Relaxed point defects in NbSeOF7 (Pnma)

Each is one defect in a periodic cell, named by the atoms that it adds and removes. Nearby atoms may have rearranged, and its site needn't be the most stable one. Unless it was free, the lattice is the bulk crystal's, which may come from another functional.

Se in place of one O atom (F56Nb8O7Se9, charge +4), loosely relaxed in r2SCAN+rVV10:
80
Lattice="0 7.7629 -6.9472 0 7.7629 6.9472 10.9213 0 0" pbc="T T T"
F 4.225 7.016 -5.558
Se 5.428 5.833 -5.163
F 1.433 7.999 -5.243
Se 10.827 5.93 -5.035
F 6.977 7.745 -5.02
Nb 7.195 9.654 -4.896
F 9.652 7.165 -4.73
F 3.046 10.025 -4.248
F 0.386 10.173 -4.11
O 5.264 5.841 -3.532
O 5.669 9.537 -3.505
F 2.514 5.716 -3.391
F 8.441 9.485 -3.422
F 0.834 2.963 -2.51
F 7.855 5.705 -2.489
F 0.612 8.336 -2.383
F 10.574 5.924 -2.269
F 3.907 11.789 -2.292
Se 10.625 9.792 -2.24
F 3.999 3.816 -2.101
Nb 3.8 5.765 -1.998
F 3.859 7.695 -2.017
Se 5.444 9.668 -1.883
F 6.61 10.905 -1.556
Se 5.454 1.906 -1.546
F 1.04 10.624 -1.548
F 6.663 3.14 -1.445
F 6.503 8.397 -1.386
F 9.484 11.436 -1.342
Nb 9.264 13.443 -1.296
Nb 9.109 5.479 -1.159
F 9.358 3.636 -1.11
F 8.933 7.706 -1.058
F 5.292 13.603 -0.853
F 5.337 5.734 -0.833
F 2.489 13.587 -0.726
F 2.531 5.714 -0.626
O 0.47 1.705 -0.252
F 3.291 10.285 -0.104
F 3.169 1.937 0.03
Se 9.895 8.784 0.101
F 8.014 13.128 0.067
F 7.976 5.647 0.322
O 10.601 6.019 0.274
O 10.682 13.539 0.285
F 8.51 9.798 0.363
F 1.49 8.375 0.571
F 5.755 2.016 0.734
F 8.581 1.951 0.792
F 5.758 9.776 0.796
F 1.342 3.873 1.031
Nb 2.083 10.065 1.246
F 0.037 10.216 1.157
Nb 1.836 2.043 1.316
F 4.382 7.178 1.3
F 4.372 12.237 1.437
F 4.237 4.653 1.502
F 1.759 11.866 1.581
Se 5.44 5.87 1.775
F 7.238 7.871 1.831
Se 0.054 5.757 1.872
F 7.139 11.571 2.137
F 7.046 3.788 2.229
F 9.778 4.577 2.223
Nb 6.905 9.699 2.305
F 9.771 12.409 2.406
F 10.054 7.09 2.517
F 2.928 9.524 2.77
F 8.616 9.647 3.145
O 5.312 6.044 3.401
F 2.581 6.144 3.44
O 5.61 9.581 3.668
F 8.062 5.729 4.237
F 10.842 5.53 4.549
F 0.927 8.239 4.479
Nb 3.8 5.921 4.891
F 3.994 7.882 5.006
Se 10.816 9.444 5.166
F 6.606 8.421 5.635
F 9.323 7.587 5.748

Se in place of one O atom (F56Nb8O7Se9, charge +3, atomic moments summing to 0.7 μB), loosely relaxed in r2SCAN+rVV10:
80
Lattice="0 7.7629 -6.9472 0 7.7629 6.9472 10.9213 0 0" pbc="T T T"
F 4.278 7.166 -5.518
F 1.59 7.801 -5.356
Se 5.434 5.919 -5.182
F 9.799 7.039 -4.783
Nb 7.188 9.694 -4.787
F 7.04 7.786 -4.66
F 0.151 9.874 -4.451
F 2.885 9.958 -4.11
O 5.282 5.841 -3.549
F 2.572 5.664 -3.415
O 5.637 9.732 -3.372
F 8.416 9.686 -3.257
F 7.966 5.1 -2.698
F 10.72 5.547 -2.602
F 1.245 3 -2.236
F 3.92 11.777 -2.184
F 3.882 7.717 -2.083
F 0.52 8.655 -2.052
F 4.07 3.841 -2.018
Nb 3.834 5.79 -2.009
Se 10.406 10.05 -1.953
F 9.11 7.43 -1.878
Se 5.314 9.787 -1.772
Se 5.441 1.957 -1.49
Nb 9.269 5.347 -1.404
Nb 9.225 13.607 -1.445
F 6.439 8.506 -1.27
F 6.459 11.008 -1.324
F 9.11 11.57 -1.304
F 6.609 3.187 -1.186
F 9.502 3.558 -0.924
F 5.387 5.825 -0.868
F 5.308 13.671 -0.883
F 2.5 13.683 -0.732
F 2.579 5.759 -0.626
F 0.459 10.66 -0.648
Se 8.921 8.702 -0.404
O 0.43 1.53 -0.249
F 2.959 9.863 -0.157
F 8.085 5.937 -0.042
O 10.726 5.989 -0.04
F 8.011 13.546 -0.014
O 10.711 13.679 0.037
F 3.109 1.872 0.086
F 8.523 10.118 0.728
F 5.722 1.915 0.916
F 8.542 1.858 0.889
F 1.426 3.805 0.965
F 1.684 7.909 1.042
F 5.639 9.818 0.968
F 4.452 7.175 1.309
F 4.341 12.396 1.345
Nb 1.737 1.937 1.392
F 4.378 4.631 1.41
Nb 1.989 9.758 1.436
F 1.756 11.648 1.41
Se 0.18 5.814 1.562
Se 0.022 13.602 1.666
Se 5.521 5.881 1.767
F 7.338 8.061 1.89
F 0.169 9.714 1.943
F 9.917 4.619 1.956
F 9.863 12.289 1.998
F 7.053 11.759 2.067
F 7.087 3.845 2.187
F 10.097 7.098 2.176
Nb 6.955 9.889 2.368
F 3.128 9.611 2.871
F 2.601 6.022 3.404
O 5.328 5.977 3.389
F 8.498 9.927 3.476
O 5.68 9.733 3.76
F 8.014 5.79 4.088
F 10.757 5.384 4.44
F 1.12 8.254 4.436
Nb 3.8 5.941 4.878
F 3.998 7.879 4.894
Se 0.113 9.5 5.115
F 9.36 7.737 5.371
F 6.586 8.459 5.711

Se in place of one O atom (F56Nb8O7Se9, charge +1, atomic moments summing to 0.7 μB), loosely relaxed in r2SCAN+rVV10:
80
Lattice="0 7.7629 -6.9472 0 7.7629 6.9472 10.9213 0 0" pbc="T T T"
F 4.296 7.215 -5.611
F 1.58 7.756 -5.394
Se 5.39 5.928 -5.194
Nb 7.097 9.737 -4.857
F 9.801 7.025 -4.783
F 6.996 7.81 -4.803
F 0.179 9.831 -4.445
F 2.956 9.85 -4.196
O 5.198 5.976 -3.565
F 2.504 5.744 -3.428
O 5.63 9.713 -3.351
F 8.328 9.801 -3.406
F 7.913 5.296 -2.752
F 10.762 5.559 -2.593
F 0.893 8.32 -2.338
F 3.843 7.803 -2.085
Se 10.707 9.636 -2.095
F 3.917 11.707 -2.129
F 4.001 3.948 -2.02
Nb 3.779 5.873 -2.024
F 1.069 10.781 -1.995
F 1.197 3.069 -1.943
F 9.208 7.534 -1.867
Se 5.407 9.751 -1.725
Se 5.453 1.947 -1.617
Nb 9.208 5.634 -1.463
Nb 9.278 13.449 -1.447
F 6.54 8.513 -1.273
F 6.522 11.024 -1.342
F 9.49 11.484 -1.296
F 6.6 3.19 -1.244
F 9.501 3.77 -1.084
F 5.333 5.915 -0.883
F 5.294 13.632 -0.894
F 2.494 13.662 -0.75
F 2.524 5.892 -0.635
O 0.204 1.632 -0.073
F 2.956 1.785 -0.087
F 2.808 9.552 -0.065
F 8.048 5.878 0.013
O 10.723 6.022 0.045
F 8.039 13.401 -0.018
O 10.738 13.632 0.071
Se 10.483 9.088 0.18
F 8.388 1.931 0.743
F 8.211 10.204 0.746
F 5.557 1.968 0.931
F 5.47 9.803 0.968
F 1.511 3.799 1.065
F 1.529 11.549 1.118
Nb 1.74 1.9 1.349
F 4.354 4.654 1.342
F 4.386 7.173 1.363
F 4.205 12.472 1.372
Se 0.063 5.756 1.646
Nb 1.922 9.738 1.58
Se 5.503 5.892 1.745
F 1.716 7.828 1.663
Se 0.005 13.552 1.699
F 9.814 4.518 1.937
F 7.086 7.944 1.999
F 9.796 12.271 2.021
F 6.964 3.898 2.085
Nb 6.994 9.862 2.157
F 9.934 7.015 2.264
F 6.728 11.771 2.269
F 0.344 9.845 2.703
F 3.164 9.955 2.934
F 2.585 5.83 3.386
O 5.314 5.896 3.375
F 8.384 9.856 3.46
O 5.67 9.69 3.694
F 8.027 5.564 4.124
F 10.818 5.555 4.351
F 3.932 7.8 4.795
F 1.128 8.323 4.754
Nb 3.79 5.872 4.852
Se 0.025 9.576 5.256
F 9.353 7.598 5.416
F 6.57 8.439 5.707

Se in place of one Nb atom (F56Nb7O8Se9, charge +1), loosely relaxed in r2SCAN+rVV10:
80
Lattice="0 7.7629 -6.9472 0 7.7629 6.9472 10.9213 0 0" pbc="T T T"
F 1.559 7.971 -5.804
F 4.32 7.067 -5.607
Se 10.893 5.797 -5.172
Nb 7.103 9.705 -4.892
F 9.788 7.076 -4.764
F 6.962 7.782 -4.824
F 0.332 9.715 -4.602
F 2.747 9.698 -4.618
O 5.273 5.824 -3.578
F 2.549 5.843 -3.519
F 8.393 9.704 -3.489
O 5.614 9.71 -3.399
F 7.983 5.713 -2.741
F 10.782 5.762 -2.548
F 3.929 3.916 -2.098
Nb 3.798 5.848 -2.083
F 3.909 7.778 -2.144
F 1.041 8.456 -2.065
F 1.037 10.945 -2.067
F 3.903 11.637 -2.141
F 1.204 3.18 -2.012
Se 5.465 9.709 -1.761
Se 10.846 9.7 -1.598
F 6.62 3.204 -1.368
Nb 9.247 5.748 -1.377
F 6.609 8.456 -1.397
F 6.602 10.969 -1.397
Nb 9.241 13.652 -1.381
F 9.512 3.815 -1.326
F 9.368 7.666 -1.302
F 9.358 11.734 -1.314
F 5.318 5.873 -0.901
F 5.312 13.55 -0.902
F 2.511 5.84 -0.72
F 2.505 13.579 -0.723
F 2.738 1.914 -0.109
O 0.15 1.926 -0.023
O 0.185 9.704 0.019
F 2.934 9.712 0.047
F 8.032 5.664 0.069
O 10.742 5.801 0.146
O 10.729 13.594 0.147
F 8.022 13.733 0.062
F 8.386 1.939 0.689
F 8.446 9.701 0.697
F 5.589 1.937 0.856
F 5.646 9.701 0.867
Se 1.543 1.933 1.123
F 1.582 3.657 1.109
F 4.321 4.582 1.337
F 4.328 7.098 1.355
F 1.484 7.799 1.44
F 1.488 11.615 1.442
F 4.328 12.312 1.361
Nb 1.718 9.707 1.478
Se 5.459 5.834 1.737
Se 5.459 13.578 1.737
Se 10.907 5.837 1.773
F 6.964 3.865 2.117
F 9.768 7.087 2.146
F 7.013 7.78 2.103
Nb 7.161 9.703 2.057
F 7.011 11.627 2.102
F 9.806 4.554 2.184
F 9.761 12.306 2.154
F 0.248 9.71 2.817
F 2.993 9.701 2.835
F 2.547 5.806 3.421
O 5.269 5.822 3.368
F 8.414 9.7 3.494
O 5.679 9.706 3.557
F 7.983 5.933 4.197
F 10.781 5.873 4.4
F 3.925 7.734 4.844
Nb 3.792 5.803 4.863
F 1.196 8.448 4.919
Se 0.051 9.698 5.175
Se 5.495 9.705 5.186
F 9.507 7.822 5.617
F 6.621 8.445 5.58

Se in place of one Nb atom (F56Nb7O8Se9, charge -1), loosely relaxed in r2SCAN+rVV10:
80
Lattice="0 7.7629 -6.9472 0 7.7629 6.9472 10.9213 0 0" pbc="T T T"
F 4.351 7.059 -5.586
F 1.541 7.663 -5.499
Se 0.098 5.964 -5.259
Se 5.485 5.809 -5.194
F 9.869 7.196 -4.836
F 6.967 7.77 -4.798
Nb 7.107 9.696 -4.844
F 2.804 9.659 -4.273
F 0.177 9.771 -4.039
O 5.276 5.787 -3.566
F 2.562 5.768 -3.513
O 5.591 9.696 -3.362
F 8.312 9.698 -3.383
F 7.979 6.025 -2.793
F 10.805 5.905 -2.581
F 1.117 3.234 -2.195
F 3.929 3.874 -2.093
Nb 3.78 5.8 -2.07
F 3.94 7.724 -2.137
F 1.227 8.438 -2.09
F 3.944 11.668 -2.144
F 1.246 10.995 -2.046
Se 0.092 9.721 -1.806
Se 5.414 1.932 -1.73
Se 5.413 9.698 -1.731
F 9.248 3.972 -1.545
Nb 9.261 5.887 -1.435
Nb 9.291 13.554 -1.404
F 6.546 3.188 -1.323
F 9.432 7.807 -1.316
F 6.551 8.442 -1.338
F 6.553 10.955 -1.343
F 9.455 11.628 -1.294
F 5.318 5.805 -0.901
F 5.307 13.593 -0.9
F 2.522 5.833 -0.694
F 2.513 13.564 -0.714
O 10.867 2.003 -0.24
O 0.261 9.691 -0.142
F 8.034 5.875 0.023
F 2.974 9.656 -0.036
F 8.031 13.56 0.025
O 10.745 5.725 0.06
O 10.763 13.726 0.055
F 2.87 1.927 0.181
F 8.359 1.932 0.727
F 8.418 9.698 0.742
F 5.587 1.931 0.923
F 5.62 9.699 0.917
F 4.372 7.088 1.336
F 1.536 7.746 1.349
Nb 1.654 9.688 1.347
F 1.585 11.62 1.324
F 4.366 12.306 1.34
Se 1.579 1.926 1.433
F 1.604 3.801 1.448
F 4.361 4.572 1.361
Se 0.043 5.725 1.689
Se 5.494 5.825 1.753
F 6.968 3.861 2.148
F 9.814 4.49 2.092
F 9.832 6.992 2.087
Nb 7.14 9.701 2.098
F 9.844 12.466 2.063
F 7.004 7.774 2.152
F 7.001 11.626 2.153
F 0.109 9.699 2.492
F 2.928 9.677 2.737
F 2.57 5.848 3.414
O 5.286 5.845 3.38
O 5.633 9.698 3.59
F 8.341 9.699 3.557
F 7.997 5.656 4.187
F 10.795 5.754 4.332
F 3.924 7.754 4.839
F 1.118 8.455 4.798
Nb 3.78 5.829 4.868
Se 10.86 9.731 5.1
F 9.28 7.709 5.416
F 6.545 8.437 5.623

One Se vacancy (F56Nb8O8Se7, charge -4), loosely relaxed in r2SCAN+rVV10:
79
Lattice="0 7.7629 -6.9471 0 7.7629 6.9471 10.9218 0 0" pbc="T T T"
F 1.514 7.762 -5.55
F 4.294 7.119 -5.442
Se 5.507 5.905 -5.143
F 9.693 7.082 -4.859
F 6.82 7.681 -4.804
Nb 6.857 9.694 -4.74
F 0.15 9.702 -4.269
F 2.907 9.659 -4.227
O 5.537 9.988 -3.618
O 5.306 5.787 -3.508
F 8.335 9.639 -3.492
F 2.563 5.829 -3.431
F 8.132 5.135 -3.015
F 10.602 5.881 -2.635
F 3.915 3.906 -2.068
F 1.197 8.461 -2.079
F 1.187 10.915 -2.085
F 0.802 3.181 -2.005
Nb 3.847 5.865 -2.02
F 3.976 7.741 -2.039
F 7.56 7.168 -1.903
F 7.518 12.263 -1.78
Se 0.018 9.683 -1.66
F 3.907 11.674 -1.733
Se 10.568 1.939 -1.554
Nb 8.998 5.938 -1.517
Nb 8.988 13.478 -1.48
F 6.575 3.219 -1.432
F 9.324 3.975 -1.221
F 9.764 7.766 -1.151
F 9.745 11.655 -1.15
F 5.341 5.741 -0.809
F 5.336 13.772 -0.78
F 2.57 13.818 -0.705
F 2.563 5.817 -0.645
F 2.757 1.92 -0.104
O 10.735 5.733 0.011
O 0.297 9.697 -0.034
O 10.729 13.687 0.01
O 0.018 1.923 0.051
F 8.069 5.762 0.146
F 2.986 9.646 0.173
F 8.073 13.762 0.18
F 5.565 1.804 0.61
F 8.187 2.126 0.685
F 5.636 9.658 0.739
F 8.439 9.662 0.711
Nb 1.59 1.929 1.399
F 1.545 3.857 1.396
F 4.39 4.422 1.372
F 1.599 11.644 1.419
F 4.342 12.406 1.395
F 4.333 6.887 1.527
F 1.564 7.786 1.528
Nb 1.658 9.716 1.512
Se 10.833 5.811 1.626
Se 10.838 13.608 1.624
Se 5.565 5.631 1.814
F 9.753 7.15 1.936
F 6.942 11.628 1.925
F 9.747 12.279 1.93
F 6.909 4.009 1.969
Nb 7.063 9.7 1.993
F 9.671 4.59 2.082
F 6.927 7.782 2.064
F 0.076 9.751 2.61
F 2.848 9.751 2.968
F 8.327 9.738 3.434
O 5.325 5.596 3.456
F 2.583 5.681 3.517
O 5.636 9.772 3.51
F 8.11 6.477 3.962
F 10.575 5.78 4.324
F 4.016 7.717 4.675
Nb 3.879 5.766 4.914
F 0.817 8.493 4.902
Se 5.475 9.695 5.173
F 6.649 8.45 5.408
F 9.342 7.703 5.711

One interstitial F atom (F57Nb8O8Se8, charge +2, atomic moments summing to 0.9 μB), loosely relaxed in r2SCAN+rVV10:
81
Lattice="0 7.7629 -6.9471 0 7.7629 6.9471 10.9218 0 0" pbc="T T T"
F 1.148 7.658 -5.956
F 4.359 7.224 -5.646
Se 5.456 5.949 -5.238
Nb 7.46 9.736 -5.129
F 9.648 6.878 -4.946
F 7.07 7.891 -4.858
F 10.852 9.497 -4.445
F 2.635 8.996 -4.119
F 4.499 10.428 -3.909
O 5.28 5.976 -3.608
F 2.583 6.108 -3.526
F 8.195 9.709 -3.399
O 5.578 9.867 -3.37
F 7.947 5.876 -2.721
F 10.755 5.9 -2.596
F 1.162 3.226 -2.361
F 1.038 10.889 -2.299
F 3.94 4.026 -2.222
Nb 3.798 5.951 -2.089
F 4.027 7.903 -1.99
F 1.024 8.396 -2.031
Se 10.835 9.69 -1.76
F 3.921 11.693 -1.757
F 9.39 3.844 -1.576
F 9.222 11.666 -1.643
F 6.446 3.272 -1.375
Nb 9.262 5.773 -1.394
Nb 9.255 13.591 -1.437
F 9.368 7.687 -1.152
F 6.42 8.593 -1.188
F 6.375 11.041 -1.101
Se 5.223 9.789 -1.005
F 5.325 5.915 -0.908
F 5.331 13.721 -0.915
F 2.529 5.879 -0.731
F 2.499 13.771 -0.682
O 0.312 2.212 -0.196
F 2.91 9.681 -0.062
O 0.155 9.867 -0.136
F 7.959 13.547 -0.043
O 10.762 5.549 0.082
F 8.036 5.6 0.054
O 10.648 13.236 0.084
F 2.989 1.816 0.168
F 8.71 2.011 0.48
F 8.312 9.719 0.721
F 5.433 9.735 0.764
F 5.804 1.976 0.883
F 1.438 7.723 1.146
F 4.339 4.526 1.212
F 4.317 12.455 1.323
Nb 1.531 1.747 1.397
F 4.277 7.035 1.412
Nb 1.584 9.631 1.358
F 1.559 11.552 1.482
F 1.635 3.641 1.716
Se 0.031 5.695 1.707
Se 5.422 5.773 1.741
Se 10.862 13.435 1.7
F 9.797 6.959 1.997
F 6.853 7.919 2.029
F 6.914 11.57 1.997
F 7.06 3.813 2.132
F 9.841 4.449 2.201
F 9.803 12.149 2.238
Nb 7.295 9.74 2.279
F 0.091 9.529 2.561
F 2.916 9.512 2.666
O 5.221 5.631 3.364
F 2.556 5.663 3.482
O 5.658 9.808 3.501
F 8.523 9.666 3.643
F 7.996 6.098 4.144
F 10.79 5.876 4.346
F 3.973 7.771 4.659
Nb 3.765 5.872 4.917
F 1.255 8.494 4.878
Se 0.087 9.746 5.138
Se 5.333 9.786 5.133
F 6.474 8.55 5.542
F 9.528 7.732 5.771

One interstitial O atom (F56Nb8O9Se8, charge -2), loosely relaxed in r2SCAN+rVV10:
81
Lattice="0 7.7629 -6.9471 0 7.7629 6.9471 10.9218 0 0" pbc="T T T"
F 0.921 8.025 -5.918
F 4.699 6.738 -5.57
Se 0.014 5.967 -5.298
F 9.635 7.056 -4.941
Nb 7.063 9.724 -4.896
F 2.968 8.518 -4.836
F 7.017 7.823 -4.655
F 0.148 9.878 -4.271
F 2.653 10.723 -4.046
F 2.658 5.797 -3.698
O 5.396 5.481 -3.497
F 8.304 9.908 -3.464
O 5.575 9.859 -3.392
F 8.077 5.973 -2.913
F 10.81 6.038 -2.692
F 4.058 7.736 -2.38
F 1.062 3.373 -2.221
Nb 3.802 5.825 -2.185
F 1.209 8.652 -2.138
F 3.816 3.914 -2.027
F 1.093 11.171 -1.925
Se 5.478 9.707 -1.757
F 3.888 11.61 -1.844
Se 0.009 9.834 -1.676
Se 10.878 2.14 -1.631
F 6.686 8.472 -1.555
F 9.315 4.047 -1.536
Nb 9.295 5.981 -1.462
F 9.417 7.927 -1.481
F 9.343 11.749 -1.484
F 6.576 3.229 -1.366
Nb 9.204 13.674 -1.423
F 6.557 10.999 -1.348
F 5.451 13.553 -0.969
F 5.217 5.948 -0.875
F 2.432 6.02 -0.92
F 2.652 13.657 -0.515
F 7.887 6.026 -0.179
O 0.199 9.715 -0.05
O 0.105 2.358 -0.034
F 2.779 2.384 -0.011
O 10.627 5.881 0.012
F 2.952 9.66 0.017
O 10.722 13.547 0.027
F 8.008 13.578 0.056
F 8.371 10.179 0.507
F 8.344 1.884 0.692
F 5.89 9.449 0.818
F 5.536 1.847 0.899
F 4.274 4.571 1.215
O 1.269 4.227 1.291
F 4.662 12.029 1.295
F 1.573 7.773 1.353
Nb 1.693 9.681 1.449
F 1.607 11.607 1.379
Nb 1.709 2.049 1.515
F 4.163 7.045 1.458
Se 0.201 5.433 1.582
Se 5.367 5.828 1.745
F 8.852 8.123 1.654
F 6.915 3.893 1.941
Se 5.794 13.227 1.852
F 9.649 4.54 1.987
Nb 7.45 9.42 1.994
F 9.959 12.365 2.133
F 7.127 11.43 2.231
F 6.633 7.64 2.407
F 0.168 9.663 2.615
F 2.952 9.685 2.833
O 5.137 5.605 3.361
O 5.702 9.734 3.468
F 2.46 5.78 3.644
F 8.372 9.683 3.646
F 7.879 5.965 4.204
F 10.674 5.975 4.295
F 3.963 7.693 4.83
Nb 3.822 5.776 4.97
F 1.139 8.636 5.051
Se 5.483 9.715 5.067
F 6.612 8.463 5.55
F 9.354 7.813 5.72

O in place of one Se atom (F56Nb8O9Se7, charge -4), loosely relaxed in r2SCAN+rVV10:
80
Lattice="0 7.7629 -6.9471 0 7.7629 6.9471 10.9218 0 0" pbc="T T T"
F 4.27 7.206 -5.845
F 1.578 7.64 -5.796
Se 10.864 5.847 -5.182
Se 5.407 5.904 -5.148
F 7.084 7.817 -4.941
Nb 7.112 9.797 -4.883
F 9.8 7.169 -4.814
F 0.433 9.59 -4.493
F 3.231 9.492 -4.412
F 8.736 9.869 -3.738
O 5.007 6.448 -3.587
F 2.332 6.041 -3.326
O 6.2 9.97 -3.298
F 7.796 5.805 -2.633
F 10.646 5.828 -2.6
F 3.471 11.529 -2.465
F 3.976 4.093 -2.359
F 1.046 3.189 -2.211
F 0.868 10.948 -2.243
Nb 3.801 6.022 -2.07
F 0.904 8.438 -2.127
O 6.085 10.297 -2.03
Se 10.681 9.702 -1.757
F 6.67 3.199 -1.649
F 3.617 7.858 -1.648
F 9.267 7.734 -1.47
F 9.392 3.903 -1.381
Nb 9.153 5.815 -1.365
Nb 9.215 13.555 -1.422
F 9.294 11.631 -1.34
F 5.334 5.851 -0.904
F 5.22 13.106 -0.89
F 2.445 13.425 -0.812
F 2.569 5.601 -0.658
F 2.935 1.811 -0.346
O 0.252 1.86 -0.17
F 2.733 10.021 -0.159
O 0.049 9.77 -0.138
O 10.776 5.86 0.023
F 7.962 13.697 -0.018
O 10.649 13.578 0.138
F 8.107 5.795 0.192
F 6.437 8.123 0.156
F 8.436 2.083 0.606
F 5.631 2.036 0.747
F 7.734 10.884 0.698
F 8.677 8.594 0.958
F 5.34 10.156 1.006
F 1.567 7.843 1.134
Nb 1.904 1.772 1.239
F 1.755 3.697 1.202
F 4.423 4.574 1.278
Nb 1.591 9.767 1.305
F 1.376 11.693 1.423
F 4.321 7.042 1.535
Se 0.302 5.746 1.595
Nb 6.993 9.349 1.559
F 4.057 12.576 1.599
Se 5.566 5.823 1.773
F 7.059 4.068 1.887
F 10.17 4.452 2.075
F 9.678 12.409 2.177
F 10.17 6.936 2.272
F 6.788 7.536 2.537
F 0.077 9.688 2.5
F 6.273 12.26 2.573
F 2.832 9.697 2.693
F 8.085 9.813 3.111
O 5.271 5.583 3.393
F 2.518 5.993 3.401
O 5.532 9.585 3.385
F 8.026 5.721 4.095
F 10.826 5.714 4.483
F 1.046 8.432 4.661
Nb 3.796 5.598 4.808
F 4.029 7.533 4.921
Se 5.519 9.68 4.998
Se 10.858 9.676 5.178
F 9.416 7.72 5.446
F 6.676 8.436 5.439

Nb in place of one F atom (F55Nb9O8Se8, charge +1, atomic moments summing to 0.9 μB), loosely relaxed in r2SCAN+rVV10:
80
Lattice="0 7.7629 -6.9471 0 7.7629 6.9471 10.9218 0 0" pbc="T T T"
F 1.805 7.792 -5.815
F 4.361 7.064 -5.66
Se 0.177 5.921 -5.171
F 10.027 7.244 -4.812
F 6.896 7.763 -4.762
Nb 6.907 9.688 -4.734
F 0.929 9.692 -4.1
O 5.34 5.814 -3.698
O 4.969 9.7 -3.562
F 2.63 5.335 -3.383
F 3.148 7.704 -3.215
F 3.152 11.701 -3.21
Nb 2.787 9.704 -3.141
F 7.662 9.664 -2.998
F 8.051 5.965 -2.642
F 10.857 5.94 -2.488
Nb 4.003 5.891 -2.175
F 4.027 3.967 -1.992
F 1.184 8.527 -1.851
F 1.165 10.902 -1.871
F 1.087 3.187 -1.848
F 5.093 7.692 -1.759
Se 5.034 9.7 -1.78
F 5.082 11.688 -1.74
Se 10.861 1.943 -1.448
F 6.762 3.175 -1.441
Se 10.784 9.712 -1.391
F 9.399 3.942 -1.291
Nb 9.35 5.858 -1.307
Nb 9.348 13.556 -1.313
F 9.493 7.819 -1.19
F 9.488 11.589 -1.23
F 5.401 5.532 -0.85
F 2.773 6.406 -0.859
F 2.761 12.98 -0.86
F 5.403 13.858 -0.871
F 3.314 1.968 -0.313
O 10.877 5.802 0.145
F 2.834 9.746 0.131
F 8.141 13.479 0.146
O 0.131 1.953 0.196
F 8.149 5.896 0.161
O 0.095 9.729 0.197
O 10.867 13.6 0.15
F 8.279 9.7 0.442
F 5.558 1.93 0.864
F 5.552 9.693 0.856
Nb 2.068 1.947 1.069
F 8.421 1.931 1.129
F 1.798 3.864 1.166
F 4.408 12.313 1.239
F 4.367 4.561 1.305
F 4.411 7.076 1.257
F 1.561 7.827 1.469
F 1.546 11.616 1.505
Se 5.528 5.809 1.617
Se 5.523 13.58 1.6
Nb 1.752 9.72 1.694
Se 0.185 5.741 1.772
Nb 7.146 9.697 1.936
F 7.026 7.768 2.013
F 7.025 11.625 2.013
F 10.034 4.422 2.137
F 6.897 3.85 2.216
F 9.941 6.942 2.233
F 9.933 12.49 2.251
F 0.216 9.707 2.826
F 3.04 9.707 3.022
O 5.341 5.818 3.267
F 8.455 9.694 3.305
F 2.634 6.301 3.546
O 5.732 9.701 3.49
F 8.063 5.708 4.284
F 10.862 5.727 4.46
Nb 3.985 5.744 4.774
F 3.985 7.662 4.99
F 1.087 8.458 5.113
Se 5.604 9.701 5.123
F 6.757 8.459 5.5
F 9.394 7.708 5.686
